Relaxed structures from a DFT study of the aqueous cleavage of the Ta-O bond of TaO(OH)2-OTaO(OH)2 (a cluster model of Ta2O5) by acid hydrolysis with H3O⁺; no further explicit waters, hydrolysis

They can include metastable forms and fragments. Learned potentials proposed many of the starting structures.

The reactants' complex (7 H, 8 O and 2 Ta atoms, charge +1, singlet), relaxed in B3LYP-D4 in a continuum of water:
17
pbc="F F F"
O -1.001 1.532 -1.741
Ta -1.904 1.06 -0.3
O -2.467 2.614 0.668
O -3.43 0.016 -0.797
O -0.606 0.019 0.692
Ta 1.09 -0.862 0.695
O 1.37 -2.225 -0.613
O 2.664 0.007 1.343
O 0.849 -1.951 2.17
O 1.422 0.443 -1.07
H -2.217 3.531 0.47
H -3.64 -0.303 -1.69
H 3.06 0.78 0.909
H 0.674 -2.569 2.891
H 2.081 0.208 -1.744
H 1.412 -3.163 -0.362
H 0.642 0.864 -1.519

The products' complex (7 H, 8 O and 2 Ta atoms, charge +1, singlet), relaxed in B3LYP-D4 in a continuum of water:
17
pbc="F F F"
O -2.252 -0.727 2.934
Ta -1.21 -0.395 1.573
O 0.591 -0.016 2.18
O -1.159 -1.919 0.381
O -1.868 1.134 0.585
Ta 1.168 0.384 -1.609
O 2.227 0.741 -3.133
O 0.401 -1.322 -1.754
O -0.248 1.612 -1.523
O 2.081 0.458 0.015
H 0.88 -0.011 3.107
H -1.655 -2.744 0.505
H -0.197 -1.673 -1.037
H -0.923 1.551 -0.79
H -2.666 1.641 0.804
H 1.659 0.305 0.909
H 3.17 0.979 -3.147
